Relaxed point defects in KPrSe2 (R-3m)

Each is one defect in a periodic cell, named by the atoms that it adds and removes. Nearby atoms may have rearranged, and its site needn't be the most stable one. Unless it was free, the lattice is the bulk crystal's, which may come from another functional.

As in place of one Se atom (AsK12Pr12Se23, charge +1, atomic moments summing to 1 μB), relaxed in r2SCAN+rVV10:
48
Lattice="-8.6928 2.5094 -7.5757 -2.1732 -8.7829 -7.5757 -10.8661 1.2547 7.5757" pbc="T T T"
Pr -10.816 -3.645 -11.456
As -10.919 -6.306 -9.822
Se -6.514 -6.276 -9.735
Se -12.998 -2.545 -9.731
Se -8.691 -2.505 -9.735
K -17.379 -5.01 -7.595
K -8.634 -4.988 -7.559
K -10.854 -1.254 -7.577
K -13.108 -5.012 -7.543
Se -13.108 -0.039 -5.467
Se -4.296 -7.556 -5.368
Se -8.689 -7.524 -5.439
Se -19.545 -3.755 -5.435
Se -15.227 -3.771 -5.421
Se -10.861 -3.762 -5.44
Se -6.5 -3.751 -5.404
Se -8.692 0.06 -5.368
Pr -11.02 1.166 -3.855
Pr -6.39 1.24 -3.882
Pr -15.177 -6.269 -3.772
Pr -10.856 -6.266 -3.8
Pr -6.517 -6.273 -3.793
Pr -17.37 -2.501 -3.787
Pr -13.058 -2.537 -3.793
Pr -8.693 -2.508 -3.794
Pr -4.347 -2.509 -3.751
Pr -15.246 1.253 -3.793
Se -8.685 -5.014 -2.171
Se -15.21 -1.253 -2.156
Se -10.876 -1.271 -2.173
Se -6.531 -1.2 -2.156
Se -17.382 2.521 -2.15
Se -13.059 2.51 -2.173
Se -13.028 -5.021 -2.15
Se -2.168 -1.252 -2.147
K -13.032 -7.523 0
K -15.212 -3.762 -0.002
K -10.855 -3.761 -0.02
K -6.544 -3.776 -0.026
K -8.723 -0.064 0.034
K -17.385 0.001 -0.003
K -13.018 0.012 -0.04
K -4.34 0.009 -0.002
Se -13.043 -2.456 2.135
Se -15.168 1.225 2.134
Se -10.863 1.256 2.148
Se -8.708 -2.519 2.156
Pr -10.844 -1.226 3.804

As in place of one Se atom (AsK12Pr12Se23, charge +3), loosely relaxed in r2SCAN+rVV10:
48
Lattice="-8.6928 2.5094 -7.5757 -2.1732 -8.7829 -7.5757 -10.8661 1.2547 7.5757" pbc="T T T"
Se -12.883 -5.209 -12.712
Pr -10.803 -3.405 -11.333
As -12.472 -5.863 -10.38
Se -6.557 -6.318 -9.695
Se -8.673 -2.467 -9.655
Se -13.078 -2.352 -9.696
K -10.856 -1.293 -7.619
K -17.388 -4.964 -7.534
K -8.605 -4.979 -7.498
K -13.094 -4.773 -7.367
Se -13.272 -0.211 -5.601
Se -8.528 -0.105 -5.512
Se -8.593 -7.534 -5.398
Se -15.291 -3.782 -5.353
Se -6.426 -3.77 -5.42
Se -10.824 -3.749 -5.394
Se -19.668 -3.748 -5.246
Pr -10.955 0.584 -4.247
Pr -15.254 1.175 -3.888
Pr -6.336 1.159 -3.931
Pr -10.82 -6.294 -3.808
Pr -6.511 -6.167 -3.762
Pr -8.615 -2.585 -3.782
Pr -15.159 -6.282 -3.722
Pr -13.098 -2.654 -3.743
Pr -17.395 -2.523 -3.708
Pr -4.315 -2.438 -3.738
Se -8.675 -5.063 -2.154
Se -10.832 -1.34 -2.166
Se -6.544 -1.167 -2.156
Se -17.26 2.503 -2.153
Se -12.625 2.522 -2.192
Se -12.992 -5.079 -2.104
Se -15.157 -1.231 -2.149
Se -2.129 -1.237 -2.092
K -10.85 -3.803 0.034
K -6.677 -3.785 -0.047
K -15.159 -3.747 -0.009
K -4.367 -0.056 -0.008
K -17.267 -0.033 -0.038
K -12.939 0.008 -0.027
K -8.707 -0.045 0.033
K -19.438 3.719 0.009
Se -13.013 -2.392 2.147
Se -15.125 1.277 2.105
Se -10.837 1.292 2.147
Se -8.725 -2.52 2.192
Pr -10.802 -1.154 3.845

As in place of one Se atom (AsK12Pr12Se23, charge +2, atomic moments summing to 0.5 μB), relaxed in r2SCAN+rVV10:
48
Lattice="-8.6928 2.5094 -7.5757 -2.1732 -8.7829 -7.5757 -10.8661 1.2547 7.5757" pbc="T T T"
Pr -10.855 -3.694 -11.47
Se -13 -2.589 -9.733
Se -8.737 -2.551 -9.707
Se -6.358 -6.225 -9.644
K -17.426 -4.981 -7.561
K -10.923 -1.249 -7.587
K -2.184 -8.71 -7.539
K -13.103 -5.024 -7.546
K -8.614 -5.003 -7.541
Se -13.24 -0.081 -5.54
Se -8.704 -7.52 -5.442
Se -4.395 -7.524 -5.386
Se -19.515 -3.787 -5.36
Se -15.236 -3.799 -5.41
Se -10.817 -3.706 -5.432
Se -6.55 -3.673 -5.392
Se -8.687 0.466 -4.888
Pr -15.059 -6.287 -3.778
Pr -10.85 -6.245 -3.812
Pr -6.558 -6.214 -3.806
Pr -17.353 -2.479 -3.76
Pr -13.074 -2.54 -3.805
Pr -11.403 1.25 -3.845
Pr -5.986 1.233 -3.813
Pr -15.364 1.27 -3.795
Pr -8.699 -2.495 -3.69
Pr -4.314 -2.545 -3.743
As -8.7 1.879 -2.88
Se -8.718 -4.972 -2.152
Se -15.199 -1.218 -2.155
Se -10.925 -1.208 -2.19
Se -12.993 -5.003 -2.142
Se -2.153 -1.251 -2.122
Se -6.453 -1.228 -2.147
Se -17.43 2.546 -2.125
Se -13.192 2.594 -2.105
K -10.869 -3.754 -0.003
K -6.582 -3.829 -0.041
K -15.174 -3.701 0.033
K -8.678 -0.091 0.012
K -17.338 0.017 -0.013
K -12.979 -0.028 -0.033
K -4.341 0.008 0.006
Se -15.024 1.139 2.072
Se -10.809 1.229 2.135
Se -13.02 -2.529 2.157
Se -8.747 -2.528 2.156
Pr -10.868 -1.255 3.831

As in place of one Se atom (AsK23Pr23Se45, charge -1), relaxed in r2SCAN+rVV10:
92
Lattice="-13.0393 2.5094 -7.5757 0 -2.5094 -15.1515 -10.8661 -11.2923 0" pbc="T T T"
K -13.036 0 -22.71
Se -21.713 -10.028 -20.584
Se -15.209 -6.28 -20.578
Se -13.036 -2.53 -20.583
Pr -17.379 -5.001 -18.952
Pr -19.562 -8.784 -18.938
Pr -15.213 -8.782 -18.938
Pr -13.038 -5.01 -18.938
Pr -10.923 -1.218 -18.882
Se -19.526 -11.281 -17.299
Se -15.207 -11.294 -17.307
Se -17.377 -7.523 -17.311
Se -13.035 -7.535 -17.306
Se -15.215 -3.795 -17.302
Se -10.856 -3.796 -17.301
Se -6.518 -3.763 -17.308
As -13.036 0.001 -17.324
K -21.735 -10.037 -15.17
K -17.377 -10.029 -15.15
K -19.544 -6.266 -15.155
K -15.208 -6.276 -15.152
K -13.038 -2.5 -15.169
K -8.7 -2.502 -15.155
K -13.033 -10.035 -15.141
K -8.697 -10.035 -15.143
K -10.865 -6.281 -15.148
K -6.52 -6.269 -15.148
K -4.345 -2.512 -15.141
Se -13.054 -12.534 -13.007
Se -19.556 -8.78 -12.994
Se -15.214 -8.777 -12.995
Se -10.866 -8.775 -13
Se -6.517 -8.784 -13.003
Se -17.379 -5.015 -12.998
Se -13.041 -5.01 -12.996
Se -8.698 -5.011 -13.001
Se -4.349 -5.021 -13.003
Se -15.211 -1.254 -12.99
Se -10.863 -1.252 -12.992
Se -6.524 -1.247 -12.999
Pr -15.202 -11.298 -11.361
Pr -21.731 -7.526 -11.361
Pr -17.38 -7.525 -11.36
Pr -13.02 -7.541 -11.373
Pr -8.7 -7.54 -11.379
Pr -15.207 -3.763 -11.361
Pr -10.86 -3.763 -11.365
Pr -6.5 -3.77 -11.378
Pr -13.036 0.001 -11.365
Pr -8.69 -0.003 -11.361
Pr -10.861 -11.36 -11.306
Pr -2.112 -3.729 -11.307
Se -17.39 -10.032 -9.73
Se -13.061 -10.015 -9.724
Se -8.663 -10.013 -9.726
Se -19.558 -6.271 -9.728
Se -15.208 -6.269 -9.731
Se -10.862 -6.271 -9.729
Se -6.518 -6.271 -9.737
Se -17.387 -2.507 -9.728
Se -13.038 -2.507 -9.729
Se -8.69 -2.511 -9.734
Se -4.375 -2.498 -9.725
Se -10.865 1.258 -9.729
K -19.561 -8.785 -7.568
K -15.214 -8.781 -7.577
K -10.858 -8.794 -7.585
K -17.385 -5.016 -7.576
K -13.034 -5.017 -7.577
K -8.682 -5.02 -7.581
K -4.333 -5.015 -7.589
K -10.858 -1.251 -7.569
K -6.522 -1.254 -7.575
K -2.161 -1.261 -7.594
K -15.214 -1.249 -7.567
Se -10.861 -11.288 -5.413
Se -17.378 -7.525 -5.426
Se -13.033 -7.529 -5.425
Se -8.688 -7.528 -5.423
Se -10.86 -3.771 -5.425
Se -6.509 -3.769 -5.423
Se -8.682 -0.003 -5.424
Se -4.336 -0.001 -5.421
Pr -13.039 -10.034 -3.786
Pr -10.864 -6.269 -3.787
Pr -6.516 -6.271 -3.788
Pr -8.697 -2.49 -3.8
Pr -4.344 -2.507 -3.789
Pr -6.535 1.257 -3.797
Se -10.862 -8.781 -2.152
Se -8.686 -5.019 -2.16
Se -2.172 -1.252 -2.154

As in place of one Se atom (AsK23Pr23Se45, atomic moments summing to 0.5 μB), relaxed in r2SCAN+rVV10:
92
Lattice="-13.0393 2.5094 -7.5757 0 -2.5094 -15.1515 -10.8661 -11.2923 0" pbc="T T T"
Se -21.732 -10.044 -20.577
Se -15.208 -6.27 -20.577
Se -13.04 -2.472 -20.536
Pr -19.561 -8.783 -18.944
Pr -15.207 -8.781 -18.943
Pr -17.394 -5.032 -18.942
Pr -13.042 -5.01 -18.931
Pr -10.82 -1.262 -18.932
As -13.043 -0.015 -17.357
Se -19.527 -11.289 -17.305
Se -15.203 -11.288 -17.304
Se -17.385 -7.536 -17.31
Se -13.039 -7.525 -17.306
Se -15.236 -3.792 -17.305
Se -10.846 -3.786 -17.314
Se -6.523 -3.763 -17.302
K -10.865 -13.797 -15.15
K -21.701 -10.028 -15.162
K -13.035 -10.035 -15.151
K -8.693 -10.037 -15.156
K -19.553 -6.269 -15.154
K -10.868 -6.264 -15.158
K -6.531 -6.276 -15.152
K -13.044 -2.548 -15.163
K -8.7 -2.505 -15.152
K -4.348 -2.507 -15.15
K -17.378 -10.032 -15.148
K -15.217 -6.279 -15.149
Se -13.032 -12.559 -12.987
Se -19.556 -8.782 -13
Se -15.208 -8.785 -12.998
Se -6.523 -8.789 -13.007
Se -10.865 -8.749 -13.008
Se -17.383 -5.02 -12.996
Se -13.044 -5.015 -12.998
Se -8.704 -5.014 -13.006
Se -4.366 -5.025 -12.997
Se -15.211 -1.256 -13.003
Se -10.873 -1.255 -13.005
Se -6.521 -1.254 -13.001
Pr -15.211 -11.293 -11.363
Pr -10.86 -11.265 -11.38
Pr -21.732 -7.528 -11.369
Pr -17.382 -7.531 -11.364
Pr -13.042 -7.518 -11.364
Pr -8.685 -7.52 -11.37
Pr -15.214 -3.766 -11.36
Pr -10.871 -3.767 -11.364
Pr -6.542 -3.765 -11.366
Pr -13.041 -0.005 -11.364
Pr -8.694 -0.001 -11.366
Pr -2.221 -3.781 -11.348
Se -17.387 -10.04 -9.731
Se -13.042 -10.022 -9.738
Se -8.686 -10.023 -9.735
Se -19.559 -6.275 -9.734
Se -15.217 -6.273 -9.725
Se -10.861 -6.277 -9.73
Se -6.518 -6.271 -9.731
Se -17.388 -2.508 -9.726
Se -13.041 -2.51 -9.723
Se -8.704 -2.507 -9.729
Se -4.384 -2.51 -9.731
Se -10.868 1.256 -9.731
K -19.555 -8.78 -7.581
K -15.21 -8.788 -7.578
K -10.861 -8.79 -7.579
K -17.385 -5.017 -7.578
K -13.036 -5.025 -7.577
K -8.69 -5.019 -7.577
K -4.349 -5.022 -7.577
K -6.521 -1.26 -7.579
K -15.21 -1.25 -7.568
K -10.87 -1.247 -7.569
K -2.207 -1.249 -7.587
Se -10.866 -11.304 -5.433
Se -17.382 -7.526 -5.425
Se -13.037 -7.532 -5.426
Se -8.693 -7.527 -5.425
Se -10.872 -3.758 -5.425
Se -6.512 -3.768 -5.425
Se -8.668 -0.007 -5.425
Se -4.34 -0.005 -5.425
Pr -17.367 -10.036 -3.789
Pr -13.039 -10.039 -3.791
Pr -10.869 -6.271 -3.792
Pr -6.519 -6.274 -3.79
Pr -8.686 -2.521 -3.792
Pr -4.347 -2.509 -3.784
Se -10.866 -8.784 -2.159
Se -8.693 -5.025 -2.156
Se -2.172 -1.254 -2.15
